Relaxed point defects in KInGe4Se8S2 (I-4)

Each is one defect in a periodic cell, named by the atoms that it adds and removes. Nearby atoms may have rearranged, and its site needn't be the most stable one. Unless it was free, the lattice is the bulk crystal's, which may come from another functional.

Se in place of one K atom (Ge12In3K2S6Se25, charge -4, atomic moments summing to 0.7 μB), loosely relaxed in r2SCAN+rVV10:
48
Lattice="4.1833 4.1833 7.9747 -8.3667 8.3667 0 -12.55 -4.1833 7.9747" pbc="T T T"
S -8.265 8.192 2.645
Se -5.34 2.056 2.678
Se -11.496 6.492 2.694
In -4.096 0.118 3.91
Se -6.064 7.045 4.847
Se -6.033 -1.099 5.276
Se -10.486 1.062 5.298
Se -2.269 1.235 5.337
S -12.343 4.184 5.271
S -4.541 4.089 5.616
Ge -11.57 2.607 6.642
Ge -13.197 5.785 6.601
Ge -5.237 5.922 6.726
Ge -3.48 2.538 6.847
Se -6.103 9.496 7.506
Se -8.07 8.123 7.643
Se -11.405 6.787 7.803
Se -13.299 1.584 7.902
Se -18.273 3.308 7.856
Se -15.032 5.034 7.915
Se -3.391 6.861 7.949
K -0.182 8.381 7.924
Se -11.651 -1.635 8.012
K -8.235 -0.086 8.028
Se -9.796 3.228 8.087
Se -1.619 3.367 8.067
Se -5.001 1.396 8.239
Se 1.516 5.26 8.167
Se -7.049 5.925 8.276
Ge -5.753 11.521 9.053
Ge -5.867 3.534 9.195
Ge -14.019 3.357 9.273
Ge -19.268 4.869 9.315
Ge -10.823 5.033 9.283
Ge -2.699 5.049 9.35
Se -17.664 6.076 10.539
Se -15.502 2.172 10.587
S -12.478 4.281 10.592
Se -7.207 2.211 10.743
S -4.18 4.157 10.71
Se -9.429 6.131 10.773
In -16.601 4.153 11.939
In -8.33 4.111 12.011
Se -14.775 5.35 13.232
S -8.465 0.041 13.341
Se -10.307 3.245 13.418
Ge -9.259 1.574 14.706
Ge -16.223 6.644 14.79

Se in place of one In atom (Ge12In2K3S6Se25, charge +1), relaxed in r2SCAN+rVV10:
48
Lattice="4.1833 4.1833 7.9747 -8.3667 8.3667 0 -12.55 -4.1833 7.9747" pbc="T T T"
Ge -9.891 7.597 1.36
Se -5.306 1.884 2.732
S -8.337 8.394 2.729
Se -11.412 6.443 2.756
Se -4.176 -0.016 4.004
Se -6.11 -1.145 5.21
Se -2.225 1.169 5.211
Se -10.595 1.061 5.302
S -12.507 4.165 5.253
S -4.178 4.235 5.288
Se -6.134 7.318 5.342
Ge -11.714 2.598 6.636
Ge -3.408 2.641 6.623
Ge -13.311 5.719 6.616
Ge -4.999 5.786 6.667
Se -11.693 -1.561 7.946
Se -5.067 1.548 7.907
Se -13.433 1.587 7.921
Se -15.157 5.102 7.946
Se -11.648 6.807 7.902
Se -18.313 3.297 8.042
Se -9.929 3.308 8.01
Se -1.568 3.272 7.975
Se -6.794 5.049 8.014
Se -3.274 6.787 7.985
K -8.333 8.269 7.978
Se -5.08 9.932 8.008
K -8.477 0.027 8.083
Se 1.557 5.072 8.057
Ge -5.777 3.333 9.299
Ge -14.129 3.395 9.275
Ge -2.642 4.932 9.301
Ge -19.336 5.021 9.312
Ge -10.983 5.004 9.298
Se -7.288 2.204 10.65
Se -15.671 2.267 10.599
S -12.581 4.231 10.642
Se -9.466 6.13 10.649
Se -17.813 6.157 10.646
S -4.19 4.118 10.662
In -16.733 4.201 11.964
In -8.381 4.169 11.967
S -8.401 -0.025 13.285
Se -10.335 3.067 13.277
Se -14.798 5.263 13.32
Ge -9.196 1.56 14.631
Ge -15.932 6.794 14.652
K -12.488 4.267 15.83

K in place of one S atom (Ge12In3K4S5Se24, charge +1), relaxed in r2SCAN+rVV10:
48
Lattice="4.1833 4.1833 7.9747 -8.3667 8.3667 0 -12.55 -4.1833 7.9747" pbc="T T T"
Ge -9.625 7.743 1.143
Se -5.177 2.012 2.674
Se -10.717 6.696 2.919
In -4.423 8.205 3.811
In -4.023 0.06 3.949
Se -6.046 -1.161 5.017
S -12.61 4.005 5.119
Se -10.788 0.883 5.223
K 0.67 3.014 5.34
Se -6.206 7.216 5.387
Se -2.174 1.059 5.478
S -4.084 4.175 5.454
Ge -13.377 5.672 6.421
Ge -11.827 2.482 6.552
Ge -5.019 5.744 6.733
Ge -3.305 2.579 6.815
Se -11.614 6.682 7.61
Se -11.724 -1.73 7.661
Se -15.263 4.988 7.706
Se -5.332 10.015 7.672
Se -18.539 3.167 7.78
Se -13.528 1.47 7.853
Se -10.006 3.149 7.905
K -8.272 -0.095 8.002
Se 1.536 5.175 8.036
Se -3.335 6.855 8.03
Se -4.99 1.521 8.088
Se -6.812 5.04 8.116
Se -1.528 3.251 8.229
Ge -19.865 4.697 9.032
Ge -14.257 3.342 9.097
Ge -11.055 4.934 9.089
Ge -5.74 3.341 9.386
Ge -2.558 5.047 9.367
Se -15.845 2.19 10.367
S -12.703 4.22 10.434
Se -9.583 6.059 10.5
Se -18.544 5.791 10.648
K -5.959 7.373 10.585
Se -7.26 2.15 10.687
S -4.191 4.305 10.718
In -8.593 4.076 11.8
Se -14.991 5.306 12.854
S -8.699 -0.045 13.033
Se -10.6 3.011 13.052
Ge -16.116 6.717 14.309
Ge -9.365 1.601 14.42
K -12.68 4.283 15.626

K in place of one S atom (Ge12In3K4S5Se24, charge -1), relaxed in r2SCAN+rVV10:
48
Lattice="4.1833 4.1833 7.9747 -8.3667 8.3667 0 -12.55 -4.1833 7.9747" pbc="T T T"
K -4.214 4.184 0.042
Ge -9.948 7.672 1.299
Ge -7.177 8.867 2.062
Se -5.377 1.84 2.626
In -4.247 -0.188 3.824
S -4.173 4.105 5.14
Se -6.112 7.256 5.108
Se -2.3 0.964 5.165
Se -6.089 -1.166 5.387
S -12.379 4.11 5.41
Se -10.496 0.992 5.452
K -9.49 -2.353 6.48
Ge -3.469 2.483 6.51
Ge -5.015 5.707 6.458
Ge -13.244 5.716 6.703
Ge -11.616 2.533 6.803
Se 1.227 4.926 7.627
Se -5.264 1.506 7.717
Se -3.268 6.696 7.738
Se -5.307 9.973 7.716
Se -6.833 5.022 7.81
Se -11.484 6.752 7.931
K -8.269 8.244 7.898
Se -13.399 1.553 8.039
Se -1.696 3.087 7.957
Se -14.999 5.16 8.19
Se -9.871 3.122 8.281
Se -18.482 3.194 8.373
Se -12.024 -1.706 8.568
Ge -5.831 3.309 9.143
Ge -2.645 4.915 9.164
Ge -14.035 3.369 9.409
Ge -10.868 4.983 9.373
Se -7.44 10.484 10.415
S -4.269 4.153 10.492
Se -17.663 6.125 10.491
Se -7.288 2.254 10.628
Se -9.352 6.173 10.683
Se -15.53 2.27 10.787
S -12.461 4.226 10.75
In -8.26 4.231 12.007
In -16.638 4.347 11.98
K -11.162 -0.024 12.168
Se -10.215 3.192 13.357
Se -14.711 5.372 13.368
S -8.134 0.225 13.517
Ge -15.937 6.772 14.792
Ge -9.287 1.639 14.887

K in place of one Se atom (Ge12In3K4S6Se23, charge +1), relaxed in r2SCAN+rVV10:
48
Lattice="4.1833 4.1833 7.9747 -8.3667 8.3667 0 -12.55 -4.1833 7.9747" pbc="T T T"
K -4.14 4.116 0.124
Ge -9.929 7.377 1.264
Se -11.518 6.319 2.595
S -8.207 7.741 2.605
Se -5.181 1.949 2.658
In -4.63 8.207 3.5
In -4.099 -0.049 3.941
Se -2.13 1.095 5.221
S -4.115 4.231 5.238
Se -6.053 -1.119 5.311
Se -10.437 1.17 5.322
Se -6.24 7.211 5.295
S -12.43 4.205 5.393
Ge -3.261 2.645 6.556
Ge -4.944 5.791 6.612
Ge -11.615 2.614 6.718
Ge -13.369 5.725 6.718
Se -5.447 9.939 7.535
K -8.1 0.266 7.657
Se -18.388 2.799 7.674
Se -4.888 1.589 7.926
Se -1.445 3.419 7.86
Se -3.273 6.886 7.91
Se -13.297 1.515 8.004
Se -15.24 4.935 7.973
Se -6.722 5.021 7.979
K -8.577 8.234 8.047
Se -9.888 3.302 8.183
Se -11.804 6.775 8.17
Se -11.191 -1.906 8.309
Se 1.825 5.249 8.332
Ge -2.511 5.063 9.228
Ge -14.138 3.308 9.294
Ge -5.627 3.383 9.294
Ge -19.002 4.36 9.413
Ge -10.994 4.966 9.461
Se -15.623 2.063 10.596
S -4.032 4.2 10.611
Se -7.134 2.243 10.666
S -12.619 4.104 10.754
Se -9.508 6.115 10.825
K -12.249 0.981 11.902
In -8.185 4.204 11.995
Se -15.289 5.416 12.574
S -8.419 0.192 13.31
Se -10.001 3.254 13.617
Ge -16.15 6.677 14.33
Ge -8.895 1.639 14.928

K in place of one Se atom (Ge12In3K4S6Se23, charge -1), loosely relaxed in r2SCAN+rVV10:
48
Lattice="4.1833 4.1833 7.9747 -8.3667 8.3667 0 -12.55 -4.1833 7.9747" pbc="T T T"
Ge -10.006 7.547 1.348
Se -5.243 1.968 2.719
Se -11.512 6.372 2.7
S -8.425 8.284 2.748
In -4.105 -0.017 4.053
S -13.109 4.187 5.145
Se -2.195 1.177 5.303
Se -6.12 -0.9 5.402
S -4.28 4.176 5.395
Se -6.108 7.373 5.417
K -7.452 2.558 5.484
Se -10.621 1.225 5.562
K -9.383 -2.106 5.932
Ge -3.376 2.593 6.696
Ge -13.323 5.788 6.672
Ge -5.043 5.81 6.738
Ge -11.915 2.924 6.777
Se -11.299 6.505 7.582
Se -13.818 1.646 7.742
Se -5.103 10.033 7.848
Se -5.083 1.578 8.033
Se 1.535 5.091 8.039
Se -3.259 6.798 7.967
K -16.738 0.135 8.055
Se -1.566 3.256 8.084
Se -18.282 3.471 8.126
Se -11.804 -1.417 8.246
Se -6.815 5.154 8.171
Se -15.018 5.367 8.295
Ge -10.492 4.394 8.804
Ge -14.035 3.387 9.299
Ge -2.565 5.011 9.331
Ge -5.809 3.4 9.407
Ge -19.387 5.095 9.506
K -10.657 8.96 10.316
S -12.236 4.034 10.375
Se -9.299 6.065 10.446
S -4.136 4.181 10.696
Se -15.567 2.318 10.761
Se -7.222 2.301 10.86
Se -17.873 6.203 10.86
In -16.674 4.227 12.04
In -8.312 4.443 12.053
Se -10.29 3.23 13.33
Se -14.718 5.424 13.329
S -8.207 0.244 13.422
Ge -9.208 1.765 14.748
Ge -15.87 6.911 14.702

K in place of one In atom (Ge12In2K4S6Se24, charge -2), loosely relaxed in r2SCAN+rVV10:
48
Lattice="4.1833 4.1833 7.9747 -8.3667 8.3667 0 -12.55 -4.1833 7.9747" pbc="T T T"
K -4.608 4.275 0.195
S -8.429 8.199 2.498
Se -11.347 6.11 2.556
Se -5.872 2.802 2.926
In -4.24 8.246 3.948
K -3.868 0.53 4.132
Se -6.1 6.782 4.982
Se -10.752 1.14 5.223
S -12.904 4.193 5.248
Se -6.452 -1.021 5.416
S -3.536 3.88 5.527
Se -1.338 1.144 6.133
Ge -4.877 5.409 6.44
Ge -11.942 2.651 6.521
Ge -13.656 5.829 6.613
Ge -2.696 2.591 7.213
Se -6.772 4.505 7.558
Se -5.007 9.953 7.597
Se -10.064 3.297 7.821
Se -18.287 3.426 7.768
Se -11.756 6.73 7.763
Se -3.658 6.876 7.83
Se -11.757 -1.555 7.946
K -8.466 0.061 7.864
Se -13.554 1.564 7.884
Se 1.495 4.932 7.871
Se -15.213 5.076 8.24
K -7.64 7.888 8.151
Se -4.488 1.49 8.398
Se -1.464 3.763 8.86
Ge -19.409 4.957 9.232
Ge -11.031 4.998 9.164
Ge -5.861 11.512 9.16
Ge -14.13 3.311 9.349
Ge -5.657 3.319 9.31
Ge -2.831 5.529 9.608
Se -7.316 2.191 10.524
Se -9.435 6.093 10.46
S -12.455 4.069 10.613
Se -15.587 2.112 10.704
S -4.584 4.652 10.723
Se -17.931 6.04 10.669
In -8.42 4.134 11.835
Se -14.782 5.339 13.014
S -8.361 0.148 13.111
Se -10.365 3.166 13.27
Ge -15.891 6.876 14.369
Ge -9.252 1.592 14.577

Ge in place of one S atom (Ge13In3K3S5Se24, charge -2), loosely relaxed in r2SCAN+rVV10:
48
Lattice="4.1833 4.1833 7.9747 -8.3667 8.3667 0 -12.55 -4.1833 7.9747" pbc="T T T"
K -4.126 4.165 0.118
Ge -9.795 7.615 1.672
Se -11.561 6.392 2.698
Se -5.23 1.91 2.823
Ge -0.056 0.814 3.083
In -4.679 8.318 3.939
In -4.196 -0.071 4.091
Se -7.115 7.597 4.435
S -3.764 4.025 5.243
Se -10.618 1.13 5.309
S -12.521 4.138 5.334
Se -6.194 -1.156 5.359
Se -2.242 0.731 5.599
Ge -4.613 5.974 6.182
Ge -3.24 2.523 6.736
Ge -11.748 2.586 6.732
Ge -13.375 5.7 6.676
Se -11.438 -1.638 7.523
Se -6.5 5.219 7.648
Se -2.843 6.656 7.771
K -8.26 0.09 7.925
Se -5.097 1.645 7.949
Se -18.317 3.222 7.875
Se -11.638 6.732 7.94
K -8.095 8.263 7.868
Se -13.45 1.552 8.044
Se -15.166 5.064 8.056
Se -9.978 3.232 8.159
Se 1.669 5.156 8.216
Se -1.511 3.015 8.276
Se -5.048 9.897 8.254
Ge -5.749 3.581 9.155
Ge -19.326 5.055 9.174
Ge -2.463 4.963 9.306
Ge -14.215 3.355 9.401
Ge -11.045 4.979 9.396
Se -17.518 6.142 10.252
Se -7.302 2.419 10.499
S -4.209 4.351 10.58
Se -15.774 2.23 10.693
Se -9.52 6.17 10.693
S -12.637 4.197 10.751
In -8.413 4.205 11.997
S -8.649 -0.221 13.326
Se -10.341 3.014 13.251
Se -15.192 5 13.326
Ge -9.195 1.507 14.641
Ge -16.053 6.662 14.707

Ge in place of one S atom (Ge13In3K3S5Se24, charge -1, atomic moments summing to 0.6 μB), loosely relaxed in r2SCAN+rVV10:
48
Lattice="4.1833 4.1833 7.9747 -8.3667 8.3667 0 -12.55 -4.1833 7.9747" pbc="T T T"
K -4.153 4.193 0.082
Ge -9.866 7.449 1.626
Se -5.234 1.905 2.746
Se -11.617 6.328 2.702
Ge -8.334 8.765 3.083
In -4.496 8.466 3.937
In -4.215 -0.057 4.053
Se -6.891 7.617 4.604
S -3.852 4.066 5.177
Se -6.191 -1.159 5.324
Se -10.651 1.096 5.311
S -12.568 4.113 5.331
Se -2.186 0.811 5.428
Ge -4.713 5.941 6.213
Ge -3.241 2.555 6.636
Ge -11.772 2.568 6.725
Ge -13.397 5.698 6.66
Se -11.463 -1.572 7.632
Se -6.564 5.168 7.669
Se -2.913 6.665 7.742
K -8.23 0.118 7.863
Se -5.05 1.634 7.889
Se -11.698 6.765 7.937
Se -15.204 5.019 7.996
K -8.254 8.208 7.986
Se -13.448 1.53 8.067
Se -1.494 3.082 8.135
Se -18.363 3.25 8.073
Se -9.983 3.264 8.104
Se -5.074 9.815 8.182
Se 1.741 5.166 8.357
Ge -5.744 3.53 9.148
Ge -2.484 4.96 9.25
Ge -19.286 5.178 9.264
Ge -14.204 3.368 9.369
Ge -11.052 4.989 9.351
Se -17.545 6.305 10.359
Se -7.277 2.352 10.505
S -4.192 4.312 10.547
Se -15.776 2.302 10.7
S -12.639 4.224 10.719
Se -9.519 6.134 10.675
In -8.418 4.155 11.969
Se -10.337 2.998 13.307
S -8.601 -0.17 13.386
Se -15.059 5.129 13.378
Ge -9.183 1.522 14.712
Ge -16.026 6.718 14.772

Ge in place of one Se atom (Ge13In3K3S6Se23, charge -2), loosely relaxed in r2SCAN+rVV10:
48
Lattice="4.1833 4.1833 7.9747 -8.3667 8.3667 0 -12.55 -4.1833 7.9747" pbc="T T T"
Ge -10.017 7.541 1.28
Se -11.56 6.419 2.601
S -8.427 8.31 2.649
Se -5.426 1.957 2.692
In -4.255 0.025 3.946
In -4.218 8.241 4
S -3.965 4.144 5.128
Se -6.099 -1.165 5.321
S -12.312 4.203 5.311
Se -6.091 7.141 5.322
Se -2.289 0.924 5.383
Se -10.42 1.109 5.432
Ge -3.41 2.594 6.579
Ge -13.211 5.725 6.646
Ge -4.943 5.531 6.733
Ge -11.253 2.848 6.81
Se -2.854 6.795 7.446
Se -7.902 4.564 7.681
Se -5.263 1.719 7.826
K -8.263 -0.282 7.881
Se -15.063 4.918 7.899
Se -5.148 9.931 7.873
Se -11.684 -1.593 7.971
Se -18.37 3.242 7.997
Se 1.524 5.071 7.956
K -8.371 8.035 7.958
K -16.605 0.035 8.06
Se -13.013 1.677 8.093
Se -11.613 6.768 8.067
Se -1.757 3.117 8.215
Ge -9.558 3.032 8.657
Ge -6.101 3.64 8.972
Ge -2.673 5.151 9.083
Ge -19.373 4.951 9.313
Ge -14.001 3.369 9.376
Ge -10.878 4.959 9.531
S -4.598 4.78 10.212
Se -15.612 2.186 10.592
Se -17.809 6.058 10.616
Se -7.2 2.457 10.755
S -12.67 4.407 10.81
Se -9.621 6.369 10.968
In -8.264 4.447 12.067
Se -14.824 5.342 13.171
S -8.393 0.044 13.251
Se -10.266 3.234 13.32
Ge -9.206 1.626 14.6
Ge -15.984 6.778 14.568

Ge in place of one K atom (Ge13In3K2S6Se24, charge +1), loosely relaxed in r2SCAN+rVV10:
48
Lattice="4.1833 4.1833 7.9747 -8.3667 8.3667 0 -12.55 -4.1833 7.9747" pbc="T T T"
Ge -9.684 7.393 1.549
Se -5.195 2.01 2.603
S -8.187 8.219 2.892
In -4.303 0.027 4.003
In -4.213 8.243 3.999
Se -6.147 -1.266 5.22
Se -2.304 1.125 5.232
S -12.567 4.013 5.246
S -4.479 4.225 5.315
Se -10.698 0.826 5.381
Se -6.167 7.466 5.515
Ge -3.493 2.643 6.544
Ge -11.733 2.481 6.636
Ge -13.315 5.623 6.6
Ge -5.12 5.809 6.77
Se -1.671 3.796 7.624
Ge 0.517 2.361 7.799
Se -11.574 6.699 7.775
K -8.204 0.028 7.985
Se -13.437 1.487 7.971
Se -9.921 3.184 7.972
Se -18.312 3.267 7.957
Se -15.148 5.004 7.974
Se -3.388 6.924 7.971
Se -5.007 9.823 8.026
Se -11.892 -1.687 8.05
Se -4.899 1.546 8.079
Se 1.605 4.778 8.163
Se -6.817 5.127 8.26
Ge -10.956 4.927 9.222
Ge -14.125 3.315 9.3
Ge -19.329 4.916 9.322
Ge -5.724 3.36 9.381
Ge -2.69 5.179 9.353
Se -7.445 10.558 10.425
Se -15.645 2.153 10.646
S -12.543 4.173 10.609
Se -9.446 5.996 10.619
Se -17.766 6.052 10.581
Se -7.163 2.117 10.729
S -4.069 4.131 10.709
In -8.467 4.026 11.951
S -8.512 -0.183 13.243
Se -14.77 5.213 13.213
Se -10.45 2.87 13.254
Ge -9.246 1.412 14.581
Ge -15.9 6.693 14.581
K -12.488 4.315 15.781

Ge in place of one K atom (Ge13In3K2S6Se24, charge +2, atomic moments summing to 0.6 μB), loosely relaxed in r2SCAN+rVV10:
48
Lattice="4.1833 4.1833 7.9747 -8.3667 8.3667 0 -12.55 -4.1833 7.9747" pbc="T T T"
Ge -9.705 7.442 1.528
Se -5.323 2.016 2.687
S -8.217 8.213 2.905
In -4.299 0.043 4.003
In -4.194 8.279 4.063
Se -6.121 -1.303 5.203
Se -2.29 1.222 5.151
S -12.609 3.927 5.211
Se -10.666 0.789 5.329
S -4.547 4.306 5.383
Se -6.227 7.527 5.524
Ge -3.494 2.68 6.513
Ge -11.776 2.395 6.596
Ge -13.282 5.583 6.559
Ge -5.214 5.894 6.816
Se -1.734 3.903 7.625
Se -11.423 6.623 7.604
Ge 0.494 2.483 7.745
K -8.31 -0.183 7.932
Se -9.918 3.027 7.916
K -16.741 0.219 7.995
Se -4.89 1.469 7.983
Se -18.284 3.38 7.962
Se -15.041 5.032 8.044
Se -5.012 9.93 7.953
Se -13.417 1.498 8.061
Se -6.989 4.803 8.071
Se -11.95 -1.645 8.165
Se 1.577 4.869 8.187
Se -3.688 6.959 8.263
Ge -10.833 4.869 9.067
Ge -5.766 3.17 9.371
Ge -14.008 3.369 9.385
Ge -19.33 4.953 9.39
Ge -2.785 5.148 9.429
Se -8.999 5.828 10.265
Se -7.479 10.603 10.366
S -12.351 4.293 10.597
Se -7.213 1.924 10.687
S -4.183 4.014 10.71
Se -17.764 6.077 10.657
Se -15.498 2.214 10.773
In -8.382 3.867 11.96
S -8.482 -0.056 13.261
Se -10.441 2.999 13.297
Se -14.752 5.261 13.255
Ge -9.259 1.498 14.621
Ge -15.859 6.8 14.569

Ge in place of one In atom (Ge13In2K3S6Se24, charge +1), loosely relaxed in r2SCAN+rVV10:
48
Lattice="4.1833 4.1833 7.9747 -8.3667 8.3667 0 -12.55 -4.1833 7.9747" pbc="T T T"
Ge -9.92 7.662 1.38
Se -5.19 1.688 2.688
Se -11.494 6.567 2.776
S -8.369 8.454 2.757
Ge -4.187 -0.043 3.959
Se -2.425 1.02 5.14
Se -5.949 -1.033 5.186
S -12.423 4.2 5.239
Se -10.576 1.069 5.313
S -4.228 4.208 5.263
Se -6.096 7.337 5.401
Ge -11.683 2.623 6.64
Ge -3.509 2.565 6.572
Ge -13.235 5.762 6.591
Ge -4.96 5.769 6.684
Se -11.692 -1.547 7.93
Se -5.191 1.526 7.863
Se -13.413 1.623 7.921
Se -1.608 3.113 7.886
Se -15.134 5.138 7.856
Se -11.589 6.829 7.911
Se -9.911 3.309 8.045
Se -3.178 6.69 7.985
K -8.32 8.234 8.02
K -8.519 0.03 8.124
Se -18.341 3.303 8.091
Se -6.744 5.08 8.072
Se 1.535 5.133 8.064
Se -5.129 9.965 8.058
Ge -14.129 3.456 9.235
Ge -5.783 3.301 9.313
Ge -2.587 4.794 9.266
Ge -19.363 5.05 9.329
Ge -10.971 5.019 9.312
Se -15.681 2.332 10.554
S -4.13 3.995 10.642
S -12.609 4.289 10.634
Se -7.297 2.195 10.68
Se -9.461 6.142 10.677
Se -17.844 6.187 10.672
In -16.741 4.229 11.968
In -8.366 4.179 11.981
S -8.423 -0.037 13.307
Se -10.335 3.071 13.261
Se -14.835 5.256 13.391
Ge -9.209 1.57 14.633
Ge -15.965 6.806 14.707
K -12.44 4.326 15.783

Ge in place of one In atom (Ge13In2K3S6Se24, charge -1), relaxed in r2SCAN+rVV10:
48
Lattice="4.1833 4.1833 7.9747 -8.3667 8.3667 0 -12.55 -4.1833 7.9747" pbc="T T T"
Ge -9.943 7.482 1.323
Se -11.414 6.302 2.614
Se -5.29 2.077 2.674
S -8.362 8.33 2.663
Ge -4.212 -0.012 3.995
In -4.179 8.335 3.995
Se -10.623 1.105 5.304
Se -2.17 1.109 5.339
S -12.601 4.198 5.306
S -4.166 4.187 5.303
Se -6.156 7.26 5.277
Se -6.277 -1.11 5.397
Ge -11.768 2.625 6.644
Ge -3.309 2.618 6.647
Ge -5.008 5.755 6.639
Ge -13.436 5.773 6.66
Se -11.642 -1.59 7.929
K -8.327 -0.017 7.943
Se -13.459 1.554 7.928
Se -5.042 1.608 7.942
Se -11.678 6.785 7.923
Se -3.346 6.833 7.94
K -8.357 8.469 7.944
Se -5.032 9.928 7.867
Se -18.277 3.282 7.983
Se -9.956 3.281 8.016
Se 1.597 5.037 8.005
Se -6.815 5.074 8.007
K -0.071 8.31 8.031
Se -1.578 3.357 8.07
Se -15.163 5.055 8.1
Ge -14.117 3.333 9.343
Ge -5.733 3.401 9.31
Ge -19.341 4.963 9.292
Ge -10.991 4.998 9.299
Ge -2.598 5.084 9.352
Se -7.268 2.247 10.634
Se -17.819 6.098 10.635
Se -9.462 6.135 10.632
Se -15.628 2.18 10.686
S -12.515 4.136 10.68
S -4.198 4.251 10.682
In -8.376 4.184 11.951
S -8.322 0.033 13.23
Se -14.746 5.291 13.201
Se -10.316 3.105 13.298
Ge -9.169 1.564 14.612
Ge -15.889 6.795 14.566

In in place of one S atom (Ge12In4K3S5Se24, charge +1), loosely relaxed in r2SCAN+rVV10:
48
Lattice="4.1833 4.1833 7.9747 -8.3667 8.3667 0 -12.55 -4.1833 7.9747" pbc="T T T"
Se -2.003 1.073 0.741
Ge -9.887 7.228 1.538
Se -5.374 1.952 2.411
In -7.566 7.401 2.825
In -4.42 -0.018 3.831
S -4.436 4.185 5.006
Se -2.406 1.073 5.069
Se -6.153 7.591 5.144
Se -6.282 -1.2 5.187
Se -10.625 1.052 5.298
S -12.509 4.12 5.267
Ge -3.474 2.682 6.377
Ge -5.163 5.745 6.414
Ge -13.478 5.659 6.548
Ge -11.774 2.548 6.667
Se -3.415 6.815 7.597
Se -1.632 3.421 7.665
K -8.133 0.055 7.79
Se -5.085 1.653 7.789
Se -15.306 4.88 7.831
Se -6.982 5.114 7.765
Se -5.295 9.877 7.778
Se -11.884 6.757 7.948
Se -11.173 -1.43 7.971
Se -13.463 1.495 7.98
Se -10.048 3.248 8.116
K -8.87 8.428 8.138
Se -18.445 2.918 8.69
Ge -2.726 5.045 9.024
Ge -5.877 3.454 9.121
Ge -14.204 3.331 9.266
Ge -11.105 4.99 9.336
Ge -10.857 -2.773 9.861
S -4.293 4.322 10.424
Se -7.344 2.299 10.503
Se -7.569 10.505 10.55
Se -15.692 2.292 10.732
S -12.709 4.207 10.662
Se -9.607 6.11 10.722
Se -17.263 6.538 10.687
In -16.438 4.445 11.943
In -8.426 4.158 11.988
Se -10.152 2.914 13.512
Se -14.614 5.317 13.524
S -8.029 0.03 13.606
Ge -8.84 1.602 14.943
Ge -15.839 6.71 14.943
K -12.401 4.103 15.881

In in place of one S atom (Ge12In4K3S5Se24, charge -1), relaxed in r2SCAN+rVV10:
48
Lattice="4.1833 4.1833 7.9747 -8.3667 8.3667 0 -12.55 -4.1833 7.9747" pbc="T T T"
Ge -9.964 7.492 1.481
Se -5.304 1.87 2.667
In -8.403 8.361 3.555
In -4.209 -0.14 3.894
Se -2.225 0.979 5.214
S -4.261 4.18 5.171
Se -6.193 7.365 5.182
Se -10.569 1.135 5.284
S -12.443 4.226 5.3
Se -6.119 -1.062 5.382
Ge -3.495 2.577 6.52
Ge -4.955 5.8 6.544
Ge -11.7 2.629 6.667
Ge -13.318 5.757 6.666
Se -5.26 1.606 7.819
Se -3.168 6.741 7.829
K -8.436 -0.003 7.869
Se -1.68 3.172 7.927
K -8.341 8.32 7.882
Se -11.618 -1.536 7.966
K -16.701 0.012 7.971
Se -13.404 1.587 7.957
Se -15.121 5.071 8.013
Se -6.748 5.173 7.98
Se -11.622 6.82 7.962
Se -5.112 9.883 7.982
Se -18.313 3.283 8.142
Se -9.908 3.291 8.06
Se 1.548 5.081 8.081
Ge -2.607 4.933 9.233
Ge -14.093 3.387 9.332
Ge -5.804 3.393 9.257
Ge -10.945 5.02 9.333
Ge -19.357 5.063 9.495
Se -17.515 6.254 10.446
Se -7.635 10.476 10.39
Se -7.312 2.261 10.629
S -4.19 4.145 10.598
Se -15.596 2.278 10.71
S -12.523 4.22 10.686
Se -9.405 6.142 10.66
In -16.7 4.33 11.924
In -8.37 4.175 12.022
Se -10.301 3.096 13.341
S -8.371 -0.01 13.389
Se -14.791 5.256 13.393
Ge -9.176 1.58 14.74
Ge -15.925 6.784 14.761

In in place of one S atom (Ge12In4K3S5Se24, charge -2, atomic moments summing to 0.7 μB), loosely relaxed in r2SCAN+rVV10:
48
Lattice="4.1833 4.1833 7.9747 -8.3667 8.3667 0 -12.55 -4.1833 7.9747" pbc="T T T"
K -4.251 4.072 0.091
Ge -9.881 7.108 1.409
Se -5.129 1.696 2.635
In -8.316 8.199 3.253
In -3.912 -0.233 3.853
Se -1.736 0.774 4.84
Se -6.411 7.411 4.926
Se -10.552 1.232 5.333
S -4.427 4.315 5.276
Se -5.929 -0.935 5.375
S -12.335 4.333 5.392
Ge -3.655 2.437 6.337
Ge -13.298 5.843 6.717
Ge -4.983 5.955 6.66
Ge -11.64 2.712 6.754
Se -5.299 9.758 7.625
Se -11.421 -1.539 7.694
Se -1.752 3.1 7.782
K -8.533 8.328 7.768
K -8.331 0.133 7.919
Se -5.433 1.721 7.937
Se -15.154 5.064 7.942
Se -13.377 1.629 7.957
Se -3.114 6.742 8.033
Se -18.515 3.161 8.227
Se -9.883 3.414 8.168
Se -6.745 5.371 8.229
Se -11.729 6.912 8.159
Se 1.813 5.067 8.351
Ge -2.513 4.801 9.218
Ge -14.16 3.401 9.318
Ge -5.825 3.496 9.368
Ge -19.365 5.213 9.394
Ge -10.979 5.089 9.469
Se -17.495 6.277 10.38
Se -7.587 10.257 10.357
Se -15.687 2.257 10.636
S -4.1 4.104 10.654
S -12.606 4.204 10.712
Se -7.327 2.381 10.803
Se -9.532 6.239 10.871
In -16.82 4.284 11.872
In -8.418 4.258 12.154
S -8.422 -0.017 13.317
Se -14.855 5.237 13.287
Se -10.342 3.095 13.463
Ge -9.137 1.542 14.749
Ge -16.003 6.737 14.659
